Relaxed structures from a DFT study of Ti on Hf's site in HfSiO4 (I41/amd)

They can include metastable forms and reference structures, such as a clean host or a free molecule. Learned potentials proposed many of the starting structures, and made any amorphous part.

A periodic cell (Hf29O120Si30Ti), relaxed in HSE06:
180
Lattice="9.8859 3.2953 8.9375 3.2953 -9.8859 -8.9375 -3.2953 9.8859 -8.9375" pbc="T T T"
O 0.002 1.224 -15.977
Si 0.002 0.011 -14.899
O 1.212 -3.294 -14.485
O 1.215 0.007 -13.821
Hf 3.298 -0.007 -13.404
Si -0.002 3.297 -13.407
O 3.296 -2.089 -12.98
O 3.292 2.074 -12.992
O -0.003 2.083 -12.333
O -0.002 4.507 -12.328
Si 3.295 -3.296 -11.892
Hf 0.002 -0.001 -11.917
Si 3.292 3.284 -11.915
O 2.084 -0.031 -11.499
O 4.509 -0.029 -11.5
O -2.082 6.595 -11.506
O 2.099 -3.296 -10.801
O 4.491 -3.296 -10.801
O 2.08 3.278 -10.837
O 4.504 3.277 -10.836
Si 3.294 -6.523 -10.422
Si 3.296 -0.068 -10.422
Hf -0.01 3.295 -10.426
Hf 6.59 3.295 -10.426
O 6.588 -1.213 -10.012
O -0.004 1.212 -10.016
O 6.593 1.212 -10.014
O -0.002 5.378 -10.014
O 3.294 -5.288 -9.355
O 3.296 -1.303 -9.355
O 3.292 5.364 -9.353
O 3.295 -7.742 -9.347
O 3.295 1.151 -9.347
Hf 3.3 -9.861 -8.939
Ti 3.295 -3.296 -8.938
Si 0 0 -8.938
Si 6.591 0 -8.937
Hf 3.29 3.27 -8.94
Si 0 6.59 -8.938
O 1.303 -3.294 -8.52
O 5.288 -3.297 -8.52
O 1.203 3.29 -8.525
O 5.377 3.288 -8.524
O 7.804 3.302 -8.524
O 5.378 -6.589 -7.863
O 1.213 -0.003 -7.863
O 5.377 -0.004 -7.864
O 7.802 0.003 -7.859
O -1.213 6.592 -7.861
O 1.212 6.589 -7.861
Hf 3.295 -6.564 -7.454
Si 6.523 -3.297 -7.453
Hf 3.296 -0.028 -7.454
Si -0.011 3.296 -7.448
Si 6.59 3.295 -7.448
Hf 3.295 6.581 -7.449
O 3.295 -4.491 -7.074
O 3.295 -2.1 -7.074
O 3.292 2.071 -7.04
O 9.889 2.094 -7.039
O 3.292 4.496 -7.039
O 6.561 -4.51 -6.375
O 6.56 -2.084 -6.376
O -0.006 2.083 -6.373
O 6.59 2.082 -6.372
O -0.005 4.508 -6.369
O 6.591 4.508 -6.372
O 0.004 8.672 -6.369
Hf 6.588 -6.593 -5.959
Si 3.295 -3.296 -5.983
Hf 0.002 0.002 -5.96
Hf 6.59 -0.003 -5.958
Si 3.292 3.284 -5.962
Hf 0 6.59 -5.952
Hf 6.591 6.592 -5.958
O 4.505 -6.581 -5.547
O 2.085 -0.011 -5.547
O 4.507 -0.012 -5.547
O 8.674 0.002 -5.543
O 2.083 6.589 -5.547
O 4.507 6.588 -5.543
O 8.673 6.601 -5.547
O 2.088 -3.295 -4.895
O 4.502 -3.296 -4.895
O 8.664 -3.293 -4.883
O 2.08 3.288 -4.884
O 4.505 3.291 -4.885
O 8.675 3.299 -4.885
O 2.09 9.886 -4.886
Hf 6.584 -3.299 -4.471
Si 3.296 -0.003 -4.47
Si 9.888 0.001 -4.468
Hf -0.004 3.302 -4.466
Hf 6.59 3.295 -4.469
Si 3.293 6.589 -4.468
O 6.591 -5.386 -4.052
O 6.598 -1.216 -4.054
O 0.003 1.221 -4.054
O 6.594 1.21 -4.053
O 6.586 5.38 -4.053
O 6.583 7.805 -4.054
O -0.001 5.383 -4.043
O 9.883 -5.378 -3.392
O 3.297 -1.213 -3.391
O 9.896 -1.211 -3.391
O 3.298 1.211 -3.395
O 9.897 1.212 -3.391
O 3.284 5.378 -3.391
O 3.285 7.801 -3.391
Hf 3.295 -3.296 -2.985
Hf 9.883 -3.294 -2.978
Si 0.003 0.01 -2.977
Si 6.602 -0.003 -2.976
Hf 3.293 3.295 -2.98
Si 6.579 6.593 -2.976
Hf 3.297 9.883 -2.978
O 5.377 -3.3 -2.569
O 7.802 -3.301 -2.565
O 11.967 -3.267 -2.562
O 1.211 3.326 -2.562
O 5.377 3.295 -2.566
O 7.803 3.294 -2.566
O 5.379 9.891 -2.565
O 1.214 0.017 -1.899
O 5.389 -0.004 -1.899
O 7.815 -0.003 -1.898
O 5.366 6.593 -1.898
O 7.791 6.594 -1.899
Si 6.59 -3.306 -1.489
Hf 3.305 -0.001 -1.488
Hf 9.913 0 -1.484
Si 6.59 3.295 -1.49
Hf 3.268 6.59 -1.484
Si 6.591 9.896 -1.489
O 9.883 -4.508 -1.077
O 3.297 -2.083 -1.076
O 9.888 -2.083 -1.074
O 3.298 2.083 -1.078
O 9.889 2.082 -1.074
O 3.292 4.508 -1.074
O 6.595 -2.092 -0.413
O 6.597 2.081 -0.413
O 6.584 4.509 -0.413
O 6.586 8.682 -0.413
O 6.594 11.112 -0.415
Si 9.885 -3.296 0
Hf 6.616 -0.005 0.002
Si 3.295 3.294 0
Hf 6.565 6.595 0.002
O 2.092 0.004 0.413
O 4.522 -0.004 0.415
O 8.734 -0.001 0.409
O 4.446 6.591 0.409
O 8.659 6.593 0.415
O 8.674 -3.299 1.078
O 11.099 -3.292 1.074
O 4.507 3.292 1.076
O 8.673 3.298 1.076
Si 3.306 -0.001 1.489
Si 9.954 0.001 1.484
Hf 6.59 3.295 1.489
Hf 6.591 9.895 1.488
O 6.607 -1.215 1.899
O 6.608 1.208 1.899
O 6.572 5.382 1.899
O 6.573 7.805 1.899
O 9.916 -1.212 2.562
O 3.301 1.211 2.565
O 9.915 1.214 2.562
Si 6.601 -0.003 2.977
Si 6.58 6.593 2.977
O 5.378 3.293 3.392
O 7.803 3.297 3.392
O 7.812 -0.003 4.054
O 7.796 6.59 4.051
Hf 9.892 0.003 4.466
Si 6.59 3.295 4.469
O 9.885 2.089 4.886
O 6.593 2.082 5.545
O 8.677 3.313 7.039

A periodic cell (Hf29O120Si30Ti, charge -1, net moment 1 μB), relaxed in HSE06:
180
Lattice="9.8859 3.2953 8.9375 3.2953 -9.8859 -8.9375 -3.2953 9.8859 -8.9375" pbc="T T T"
O 0 1.223 -15.979
Si 0 0.014 -14.901
O 1.211 -3.293 -14.482
O 1.213 0.008 -13.824
Hf 3.296 -0.005 -13.402
Si -0.003 3.296 -13.412
O 3.295 -2.087 -12.993
O 3.295 2.082 -12.993
O -0.002 2.084 -12.332
O -0.003 4.506 -12.331
Si 3.295 -3.296 -11.899
Hf 0.003 -0.002 -11.918
Si 3.293 3.293 -11.916
O 2.084 -0.002 -11.508
O 4.507 -0.002 -11.508
O -2.081 6.593 -11.502
O 2.075 -3.296 -10.849
O 4.515 -3.296 -10.849
O 2.079 3.296 -10.842
O 4.507 3.295 -10.842
Si 3.294 -6.572 -10.422
Si 3.296 -0.019 -10.422
Hf -0.006 3.296 -10.43
Hf 6.59 3.295 -10.428
O 6.601 -1.204 -10.017
O -0.002 1.218 -10.013
O 6.592 1.216 -10.012
O -0.003 5.378 -10.013
O 3.295 -7.808 -9.366
O 3.295 1.216 -9.366
O 3.293 5.372 -9.35
O 3.294 -5.383 -9.342
O 3.295 -1.208 -9.341
Hf 3.298 -9.872 -8.935
Ti 3.295 -3.296 -8.938
Si 6.594 0.002 -8.937
Hf 3.292 3.281 -8.935
Si 0 6.59 -8.938
O 1.207 -3.295 -8.534
O 5.383 -3.296 -8.534
O 1.207 3.296 -8.524
O 5.378 3.294 -8.523
O 7.803 3.296 -8.523
O 5.386 -6.602 -7.858
O 1.204 0.01 -7.858
O 5.388 0.008 -7.858
O 7.808 0.002 -7.862
O -1.213 6.592 -7.862
O 1.212 6.588 -7.862
Hf 3.294 -6.549 -7.474
Si 6.572 -3.296 -7.453
Hf 3.296 -0.043 -7.474
Si -0.006 3.296 -7.449
Si 6.59 3.295 -7.447
Hf 3.294 6.584 -7.445
O 3.295 -4.516 -7.026
O 3.295 -2.076 -7.026
O 3.295 2.071 -7.041
O 9.887 2.09 -7.033
O 3.294 4.5 -7.033
O 6.588 -4.508 -6.367
O 6.589 -2.085 -6.367
O -0.007 2.084 -6.372
O 6.595 2.083 -6.37
O -0.003 4.509 -6.373
O 6.586 4.507 -6.37
O 0.002 8.671 -6.373
Hf 6.584 -6.59 -5.959
Si 3.295 -3.296 -5.976
Hf 0.006 -0.002 -5.959
Hf 6.589 -0.004 -5.957
Si 3.295 3.28 -5.963
Hf 6.592 6.594 -5.958
Hf 0 6.59 -5.948
O 4.51 -6.589 -5.542
O 2.08 -0.003 -5.542
O 4.514 -0.003 -5.542
O 8.675 0.002 -5.543
O 2.084 6.587 -5.545
O 4.506 6.588 -5.543
O 8.666 6.592 -5.542
O 2.086 -3.296 -4.882
O 4.504 -3.296 -4.882
O 8.673 -3.296 -4.882
O 2.082 3.287 -4.887
O 4.507 3.286 -4.885
O 8.673 3.304 -4.885
O 2.083 9.885 -4.885
Hf 6.586 -3.297 -4.473
Si 3.297 -0.002 -4.474
Si 9.887 0.002 -4.463
Hf -0.001 3.299 -4.464
Hf 6.59 3.295 -4.469
Si 3.294 6.588 -4.463
O 6.59 -5.379 -4.053
O 6.599 -1.214 -4.051
O 0 1.212 -4.055
O 6.599 1.212 -4.052
O 0 5.381 -4.056
O 6.581 5.378 -4.052
O 6.582 7.804 -4.051
O 9.887 -5.378 -3.394
O 3.298 -1.212 -3.393
O 9.888 -1.215 -3.395
O 3.297 1.21 -3.395
O 9.888 1.219 -3.396
O 3.293 5.371 -3.396
O 3.293 7.805 -3.395
Hf 3.295 -3.296 -2.99
Hf 9.887 -3.29 -2.978
Si 0.001 0.001 -2.978
Si 6.605 -0.001 -2.974
Hf 3.291 3.296 -2.98
Si 6.575 6.591 -2.974
Hf 3.294 9.88 -2.978
O 5.376 -3.298 -2.565
O 7.801 -3.302 -2.566
O 11.969 -3.294 -2.57
O 1.21 3.296 -2.571
O 5.379 3.29 -2.567
O 7.802 3.299 -2.567
O 5.38 9.892 -2.566
O 1.216 -0.001 -1.905
O 5.385 -0.001 -1.905
O 7.814 -0.001 -1.896
O 5.367 6.591 -1.896
O 7.796 6.591 -1.905
Si 6.59 -3.301 -1.489
Hf 3.301 -0.002 -1.493
Hf 9.928 0.001 -1.463
Si 6.59 3.295 -1.491
Hf 3.252 6.589 -1.463
Si 6.591 9.891 -1.489
O 9.884 -4.512 -1.075
O 3.297 -2.083 -1.076
O 9.875 -2.092 -1.079
O 3.297 2.077 -1.076
O 9.877 2.092 -1.08
O 3.304 4.497 -1.08
O 6.589 -2.088 -0.414
O 6.591 2.083 -0.414
O 6.59 4.507 -0.414
O 6.592 8.678 -0.414
O 6.593 11.103 -0.413
Si 9.882 -3.298 0
Hf 6.604 -0.003 -0.003
Si 3.298 3.291 -0.001
Si 9.883 3.299 -0.001
Hf 6.576 6.593 -0.003
O 2.087 -0.002 0.413
O 4.513 -0.003 0.413
O 8.669 -0.001 0.428
O 4.512 6.59 0.428
O 8.668 6.592 0.413
O 8.668 -3.298 1.076
O 11.088 -3.305 1.08
O 4.512 3.293 1.075
O 8.669 3.296 1.075
Si 3.301 -0.001 1.489
Si 9.904 0 1.484
Hf 6.59 3.295 1.491
Hf 6.592 9.891 1.493
O 6.59 -1.216 1.904
O 6.59 1.212 1.904
O 6.591 5.378 1.904
O 6.591 7.806 1.904
O 9.887 -1.211 2.57
O 3.302 1.21 2.566
O 9.887 1.211 2.57
Si 6.592 -0.002 2.978
Si 6.589 6.592 2.978
O 5.377 3.296 3.393
O 7.803 3.294 3.393
O 7.803 0 4.055
O 7.802 6.591 4.053
Hf 9.89 0 4.464
Si 6.59 3.295 4.469
O 9.886 2.083 4.885
O 6.589 2.082 5.544
O 8.673 3.294 7.033

A periodic cell (Hf29O120Si30Ti, charge -2, net moment 2 μB), relaxed in HSE06:
180
Lattice="9.8859 3.2953 8.9375 3.2953 -9.8859 -8.9375 -3.2953 9.8859 -8.9375" pbc="T T T"
O -0.002 1.209 -15.991
Si -0.003 0.013 -14.903
O 1.207 -3.294 -14.484
O 1.211 0.008 -13.828
Hf 3.295 0.001 -13.41
Si -0.003 3.275 -13.408
O 3.295 -2.075 -13.031
O 3.316 2.088 -12.985
O -0.002 2.079 -12.305
O -0.006 4.501 -12.341
Si 3.295 -3.289 -11.94
Hf 0.003 -0.005 -11.917
Si 3.297 3.306 -11.916
O 2.085 0.025 -11.521
O 4.507 0.02 -11.52
O -2.083 6.591 -11.491
O 2.026 -3.294 -10.966
O 4.564 -3.296 -10.967
O 2.079 3.321 -10.848
O 4.513 3.327 -10.847
Si 3.294 -6.583 -10.406
Si 3.296 0.051 -10.432
Hf -0.003 3.294 -10.433
Hf 6.589 3.296 -10.428
O 6.598 -1.201 -10.024
O 0.001 1.217 -10.003
O 6.585 1.218 -10.012
O -0.004 5.375 -10.015
O 3.294 -7.855 -9.397
O 3.297 1.293 -9.396
O 3.295 -5.435 -9.294
O 3.294 -1.098 -9.33
O 3.297 5.385 -9.344
Ti 3.295 -3.198 -9.06
Hf 3.295 -9.877 -8.934
Si 0 -0.002 -8.935
Si 6.589 0.001 -8.94
Hf 3.293 3.301 -8.929
Si 0 6.588 -8.94
O 1.161 -3.311 -8.558
O 5.429 -3.307 -8.559
O 1.208 3.299 -8.525
O 5.378 3.3 -8.522
O 7.799 3.289 -8.523
O 1.201 0.013 -7.85
O 5.389 0.015 -7.853
O 7.807 -0.004 -7.868
O -1.214 6.589 -7.866
O 1.213 6.585 -7.865
O 5.395 -6.613 -7.847
Hf 3.294 -6.541 -7.464
Si 6.587 -3.299 -7.459
Hf 3.295 -0.067 -7.47
Si -0.004 3.29 -7.45
Si 6.589 3.293 -7.446
Hf 3.298 6.589 -7.442
O 3.296 -2.071 -6.969
O 3.292 2.068 -7.04
O 9.883 2.08 -7.026
O 3.295 4.502 -7.024
O 3.294 -4.658 -6.785
O 6.585 -4.506 -6.364
O 6.593 -2.086 -6.368
O -0.008 2.081 -6.371
O 6.598 2.08 -6.371
O -0.003 4.506 -6.383
O 6.575 4.501 -6.367
O 0.001 8.672 -6.388
Hf 6.577 -6.588 -5.956
Si 3.295 -3.31 -5.953
Hf 0.008 -0.007 -5.957
Hf 6.586 -0.007 -5.959
Si 3.294 3.273 -5.962
Hf 0 6.59 -5.959
Hf 6.6 6.59 -5.955
O 8.671 -0.002 -5.555
O 4.509 6.591 -5.554
O 4.528 -6.671 -5.508
O 2.075 0.006 -5.528
O 4.52 0.008 -5.528
O 8.647 6.509 -5.507
O 2.088 6.588 -5.546
O 8.674 -3.304 -4.887
O 2.081 3.285 -4.886
O 4.507 3.274 -4.885
O 8.67 3.311 -4.887
O 2.084 9.884 -4.886
O 2.083 -3.264 -4.847
O 4.508 -3.264 -4.847
Hf 6.579 -3.293 -4.474
Si 3.297 0.001 -4.469
Si 9.878 0.001 -4.468
Hf -0.001 3.303 -4.46
Hf 6.588 3.295 -4.468
Si 3.303 6.588 -4.467
O 6.587 -5.372 -4.058
O 6.606 1.214 -4.052
O 0 5.383 -4.094
O 6.605 -1.211 -4.049
O -0.005 1.212 -4.049
O 6.56 5.372 -4.044
O 6.584 7.801 -4.048
O 9.894 -5.377 -3.395
O 3.3 -1.203 -3.381
O 9.858 -1.223 -3.411
O 3.293 1.214 -3.39
O 9.859 1.226 -3.413
O 3.324 5.363 -3.412
O 3.322 7.813 -3.412
Hf 3.295 -3.294 -2.991
Hf 9.89 -3.287 -2.979
Si 6.609 0.002 -2.974
Hf 3.288 3.3 -2.978
Si 6.571 6.589 -2.972
Hf 3.294 9.878 -2.984
O 5.378 -3.296 -2.554
O 7.803 -3.303 -2.565
O 11.972 -3.284 -2.569
O 1.207 3.305 -2.569
O 5.378 3.282 -2.566
O 7.801 3.303 -2.566
O 5.378 9.893 -2.565
O 1.215 -0.019 -1.91
O 5.384 0.003 -1.91
O 7.813 0.002 -1.893
O 5.368 6.594 -1.89
O 7.796 6.589 -1.908
Si 6.594 -3.294 -1.487
Hf 3.298 0 -1.495
Hf 9.938 -0.004 -1.465
Si 6.589 3.295 -1.491
Hf 3.244 6.586 -1.465
Si 6.587 9.888 -1.487
O 9.891 -4.515 -1.074
O 3.299 -2.082 -1.072
O 9.87 -2.098 -1.085
O 3.292 2.076 -1.073
O 9.879 2.094 -1.085
O 3.311 4.492 -1.085
O 6.589 -2.08 -0.413
O 6.59 2.085 -0.414
O 6.592 4.506 -0.415
O 6.591 8.674 -0.412
O 6.588 11.097 -0.408
Si 9.885 -3.299 0.001
Hf 6.601 0 -0.005
Si 3.297 3.292 0.002
Hf 6.582 6.591 -0.004
O 2.086 -0.002 0.411
O 4.51 0.004 0.407
O 8.633 -0.002 0.448
O 4.549 6.588 0.448
O 8.671 6.586 0.41
O 8.665 -3.295 1.07
O 11.081 -3.318 1.091
O 4.516 3.298 1.072
O 8.668 3.288 1.074
Si 3.3 0.003 1.484
Si 9.889 -0.005 1.479
Hf 6.59 3.295 1.491
Hf 6.589 9.888 1.493
O 6.579 -1.215 1.907
O 6.577 1.216 1.907
O 6.607 5.374 1.908
O 6.604 7.805 1.908
O 9.889 -1.212 2.576
O 3.31 1.209 2.566
O 9.886 1.208 2.569
Si 6.591 0 2.977
Si 6.593 6.589 2.979
O 5.378 3.301 3.393
O 7.804 3.291 3.394
O 7.804 0.008 4.05
O 7.805 6.59 4.055
Hf 9.899 0 4.464
Si 6.59 3.296 4.468
O 9.881 2.082 4.882
O 6.586 2.083 5.543
Si 9.884 3.292 5.96
O 8.667 3.276 7.029

A periodic cell (Hf29O120Si30Ti), relaxed in DD-r2SCAN (26.9% exact exchange):
180
Lattice="9.8282 3.2761 8.9057 3.2761 -9.8282 -8.9057 -3.2761 9.8282 -8.9057" pbc="T T T"
O 0.002 1.219 -15.916
Si 0.002 0.011 -14.846
O 1.206 -3.274 -14.429
O 1.209 0.008 -13.776
Hf 3.279 -0.007 -13.356
Si -0.002 3.278 -13.359
O 3.276 -2.075 -12.931
O 3.273 2.06 -12.941
O -0.004 2.07 -12.292
O -0.003 4.483 -12.287
Si 3.275 -3.276 -11.85
Hf 0.002 -0.001 -11.874
Si 3.272 3.265 -11.872
O 2.07 -0.032 -11.453
O 4.484 -0.03 -11.454
O -2.069 6.557 -11.46
O 2.085 -3.276 -10.768
O 4.466 -3.276 -10.768
O 2.066 3.258 -10.802
O 4.479 3.258 -10.802
Si 3.274 -6.484 -10.384
Si 3.277 -0.069 -10.384
Hf -0.011 3.276 -10.388
Hf 6.552 3.276 -10.389
O 6.549 -1.208 -9.972
O -0.004 1.206 -9.975
O 6.554 1.207 -9.974
O -0.002 5.345 -9.974
O 3.276 -7.698 -9.317
O 3.274 -5.253 -9.326
O 3.277 -1.3 -9.326
O 3.275 1.145 -9.317
O 3.272 5.33 -9.323
Hf 3.28 -9.802 -8.908
Ti 3.275 -3.276 -8.905
Si -0.001 0 -8.906
Si 6.552 0 -8.905
Hf 3.271 3.25 -8.908
Si -0.001 6.552 -8.905
O 1.299 -3.275 -8.485
O 5.252 -3.278 -8.485
O 1.197 3.271 -8.49
O 5.343 3.269 -8.49
O 7.76 3.283 -8.49
O 5.344 -6.55 -7.839
O 1.207 -0.003 -7.839
O 5.344 -0.004 -7.839
O 7.758 0.003 -7.835
O -1.208 6.554 -7.837
O 1.207 6.55 -7.837
Hf 3.275 -6.525 -7.426
Si 6.483 -3.278 -7.426
Hf 3.276 -0.027 -7.426
Si -0.012 3.276 -7.422
Si 6.552 3.276 -7.421
Hf 3.275 6.542 -7.422
O 3.275 -4.467 -7.043
O 3.275 -2.085 -7.043
O 3.273 2.056 -7.01
O 9.831 2.081 -7.009
O 3.272 4.471 -7.009
O 6.522 -4.485 -6.356
O 6.52 -2.07 -6.357
O -0.007 2.069 -6.354
O 6.551 2.068 -6.353
O -0.006 4.484 -6.35
O 6.552 4.483 -6.353
O 0.004 8.62 -6.35
Si 3.275 -3.276 -5.96
Hf 6.549 -6.555 -5.938
Hf 0.001 0.002 -5.938
Hf 6.551 -0.002 -5.937
Si 3.273 3.264 -5.94
Hf -0.001 6.552 -5.931
Hf 6.552 6.554 -5.937
O 4.48 -6.543 -5.522
O 2.07 -0.01 -5.522
O 4.482 -0.011 -5.523
O 8.621 0.003 -5.519
O 4.482 6.549 -5.519
O 2.069 6.55 -5.523
O 8.621 6.563 -5.523
O 2.074 -3.275 -4.88
O 4.477 -3.277 -4.88
O 8.611 -3.274 -4.869
O 2.066 3.268 -4.87
O 4.48 3.272 -4.871
O 8.623 3.28 -4.871
O 2.076 9.828 -4.872
Hf 6.545 -3.28 -4.455
Si 3.277 -0.003 -4.453
Si 9.83 0.001 -4.452
Hf -0.004 3.283 -4.45
Hf 6.552 3.276 -4.452
Si 3.273 6.55 -4.452
O 6.552 -5.352 -4.033
O 6.559 -1.21 -4.035
O 0.002 1.216 -4.035
O 6.556 1.205 -4.034
O 6.548 5.347 -4.034
O -0.001 5.351 -4.025
O 6.544 7.762 -4.035
O 9.825 -5.345 -3.384
O 3.277 -1.207 -3.382
O 9.837 -1.205 -3.383
O 3.279 1.206 -3.386
O 9.839 1.207 -3.382
O 3.264 5.345 -3.382
O 3.266 7.757 -3.383
Hf 3.275 -3.276 -2.974
Hf 9.825 -3.274 -2.967
Si 0.002 0.011 -2.966
Si 6.563 -0.003 -2.965
Hf 3.273 3.276 -2.968
Si 6.54 6.555 -2.965
Hf 3.278 9.826 -2.967
O 5.344 -3.281 -2.555
O 7.758 -3.282 -2.551
O 5.344 3.276 -2.552
O 7.759 3.275 -2.552
O 5.345 9.834 -2.551
O 11.895 -3.246 -2.549
O 1.205 3.307 -2.548
O 1.209 0.017 -1.896
O 5.356 -0.004 -1.896
O 7.771 -0.003 -1.895
O 5.332 6.555 -1.895
O 7.747 6.556 -1.896
Si 6.551 -3.287 -1.483
Hf 3.286 0 -1.483
Hf 9.855 0 -1.479
Si 6.552 3.276 -1.484
Hf 3.248 6.552 -1.479
Si 6.552 9.839 -1.483
O 9.825 -4.483 -1.068
O 3.277 -2.069 -1.068
O 9.83 -2.069 -1.066
O 3.279 2.069 -1.07
O 9.831 2.068 -1.066
O 3.272 4.484 -1.066
O 6.557 -2.079 -0.415
O 6.558 2.067 -0.415
O 6.545 4.484 -0.415
O 6.546 8.63 -0.415
O 6.555 11.05 -0.418
Si 9.827 -3.276 0.001
Hf 6.578 -0.005 0.003
Si 3.276 3.276 0
Hf 6.525 6.557 0.003
O 2.078 0.005 0.416
O 4.498 -0.004 0.418
O 8.682 -0.001 0.412
O 4.421 6.552 0.412
O 8.606 6.555 0.418
O 8.621 -3.28 1.07
O 11.035 -3.273 1.066
O 4.482 3.273 1.069
O 8.621 3.279 1.069
Si 3.287 -0.001 1.484
Si 9.896 0.001 1.479
Hf 6.552 3.276 1.484
Hf 6.552 9.838 1.483
O 6.569 -1.21 1.897
O 6.57 1.203 1.897
O 6.533 5.349 1.897
O 6.534 7.762 1.897
O 9.859 -1.206 2.548
O 9.857 1.208 2.549
O 3.281 1.206 2.552
Si 6.562 -0.003 2.967
Si 6.541 6.555 2.967
O 5.344 3.273 3.385
O 7.759 3.278 3.385
O 7.768 -0.003 4.036
O 7.751 6.552 4.033
Hf 9.835 0.003 4.451
Si 6.552 3.276 4.453
O 9.827 2.076 4.873
O 6.554 2.069 5.522
O 8.624 3.294 7.01

A periodic cell (Hf29O120Si30Ti, charge -1, net moment 1 μB), relaxed in DD-r2SCAN (26.9% exact exchange):
180
Lattice="9.8282 3.2761 8.9057 3.2761 -9.8282 -8.9057 -3.2761 9.8282 -8.9057" pbc="T T T"
O 0 1.218 -15.918
Si 0 0.015 -14.847
O 1.205 -3.273 -14.426
O 1.208 0.009 -13.779
Hf 3.276 -0.005 -13.354
Si -0.003 3.277 -13.364
O 3.276 -2.072 -12.943
O 3.276 2.068 -12.942
O -0.003 2.071 -12.291
O -0.003 4.482 -12.29
Si 3.276 -3.276 -11.857
Hf 0.003 -0.002 -11.875
Si 3.274 3.274 -11.873
O 2.07 -0.002 -11.463
O 4.482 -0.002 -11.462
O -2.068 6.554 -11.456
O 2.061 -3.276 -10.816
O 4.49 -3.277 -10.816
O 2.065 3.277 -10.807
O 4.482 3.276 -10.807
Si 3.275 -6.532 -10.384
Si 3.276 -0.02 -10.384
Hf -0.007 3.277 -10.393
Hf 6.552 3.276 -10.391
O 6.562 -1.199 -9.977
O -0.003 1.212 -9.973
O 6.553 1.211 -9.972
O -0.003 5.345 -9.973
O 3.276 -7.763 -9.336
O 3.275 -5.349 -9.312
O 3.276 -1.204 -9.312
O 3.275 1.21 -9.336
O 3.273 5.339 -9.32
Hf 3.278 -9.814 -8.903
Ti 3.276 -3.276 -8.905
Si 6.555 0.002 -8.905
Hf 3.273 3.262 -8.903
Si -0.001 6.552 -8.905
O 1.203 -3.276 -8.499
O 5.348 -3.277 -8.499
O 1.202 3.277 -8.489
O 5.345 3.275 -8.489
O 7.758 3.277 -8.489
O 5.353 -6.563 -7.834
O 1.198 0.011 -7.834
O 5.354 0.009 -7.833
O 7.764 0.002 -7.837
O 1.207 6.55 -7.837
O -1.208 6.554 -7.837
Hf 3.274 -6.51 -7.447
Si 6.532 -3.277 -7.426
Hf 3.277 -0.042 -7.447
Si -0.006 3.277 -7.422
Si 6.552 3.276 -7.42
Hf 3.274 6.546 -7.418
O 3.275 -4.491 -6.995
O 3.276 -2.061 -6.995
O 3.275 2.057 -7.012
O 9.829 2.077 -7.003
O 3.275 4.475 -7.003
O -0.007 2.071 -6.353
O 6.557 2.07 -6.351
O -0.003 4.485 -6.354
O 6.547 4.482 -6.351
O 0.002 8.619 -6.354
O 6.549 -4.483 -6.348
O 6.55 -2.071 -6.348
Si 3.276 -3.276 -5.953
Hf 6.546 -6.551 -5.938
Hf 0.005 -0.001 -5.938
Hf 6.55 -0.004 -5.936
Si 3.275 3.261 -5.942
Hf -0.001 6.552 -5.927
Hf 6.553 6.556 -5.936
O 4.485 -6.551 -5.518
O 2.066 -0.001 -5.518
O 4.49 -0.001 -5.517
O 8.622 0.002 -5.519
O 2.07 6.549 -5.521
O 4.481 6.55 -5.519
O 8.614 6.553 -5.517
O 2.072 -3.276 -4.867
O 4.479 -3.276 -4.867
O 8.62 -3.276 -4.869
O 2.067 3.267 -4.873
O 4.482 3.267 -4.872
O 8.621 3.285 -4.872
O 2.069 9.828 -4.871
Hf 6.547 -3.277 -4.457
Si 3.278 -0.001 -4.458
Hf 6.552 3.276 -4.452
Si 9.828 0.002 -4.447
Hf -0.001 3.281 -4.448
Si 3.275 6.55 -4.447
O 6.551 -5.346 -4.034
O 6.56 -1.208 -4.032
O -0.001 1.208 -4.036
O 6.561 1.207 -4.033
O -0.001 5.348 -4.038
O 6.542 5.345 -4.033
O 6.543 7.76 -4.032
O 9.829 -5.345 -3.385
O 3.279 -1.206 -3.384
O 9.829 -1.209 -3.387
O 3.278 1.205 -3.386
O 9.829 1.214 -3.388
O 3.275 5.338 -3.388
O 3.274 7.761 -3.387
Hf 3.276 -3.276 -2.978
Hf 9.829 -3.27 -2.967
Si 0.001 0.002 -2.967
Si 6.567 -0.001 -2.963
Hf 3.272 3.277 -2.969
Si 6.536 6.553 -2.963
Hf 3.275 9.822 -2.967
O 5.343 -3.279 -2.551
O 7.757 -3.283 -2.552
O 11.897 -3.274 -2.557
O 1.205 3.278 -2.557
O 5.345 3.271 -2.554
O 7.758 3.281 -2.554
O 5.346 9.835 -2.552
O 1.21 -0.001 -1.901
O 5.352 -0.001 -1.902
O 7.77 0 -1.893
O 5.333 6.552 -1.893
O 7.751 6.553 -1.902
Si 6.551 -3.282 -1.483
Hf 3.282 -0.002 -1.487
Hf 9.87 0.001 -1.458
Si 6.552 3.276 -1.485
Hf 3.234 6.551 -1.458
Si 6.552 9.834 -1.483
O 9.826 -4.487 -1.067
O 3.278 -2.069 -1.068
O 9.817 -2.078 -1.071
O 3.278 2.063 -1.067
O 9.819 2.079 -1.072
O 3.285 4.473 -1.072
O 6.551 -2.074 -0.416
O 6.552 2.069 -0.416
O 6.551 4.483 -0.416
O 6.553 8.626 -0.416
O 6.554 11.041 -0.415
Si 9.824 -3.279 0.001
Hf 6.566 -0.003 -0.002
Si 3.278 3.272 0
Si 9.825 3.28 0
Hf 6.538 6.555 -0.002
O 2.073 -0.001 0.416
O 4.488 -0.002 0.416
O 8.617 0 0.432
O 4.486 6.552 0.432
O 8.615 6.554 0.416
O 8.615 -3.278 1.068
O 11.025 -3.285 1.072
O 4.487 3.274 1.067
O 8.616 3.278 1.067
Si 3.281 -0.001 1.484
Si 9.848 0 1.48
Hf 6.552 3.276 1.486
Hf 6.553 9.834 1.488
O 6.551 -1.211 1.902
O 6.551 1.207 1.902
O 6.552 5.345 1.902
O 6.552 7.763 1.902
O 9.83 -1.205 2.558
O 3.282 1.205 2.553
O 9.83 1.206 2.557
Si 6.554 -0.002 2.968
Si 6.55 6.554 2.968
O 5.344 3.277 3.386
O 7.759 3.275 3.386
O 7.759 0 4.037
O 7.758 6.553 4.035
Hf 9.832 0.001 4.449
Si 6.552 3.276 4.453
O 9.828 2.07 4.872
O 6.551 2.068 5.521
O 8.621 3.275 7.005
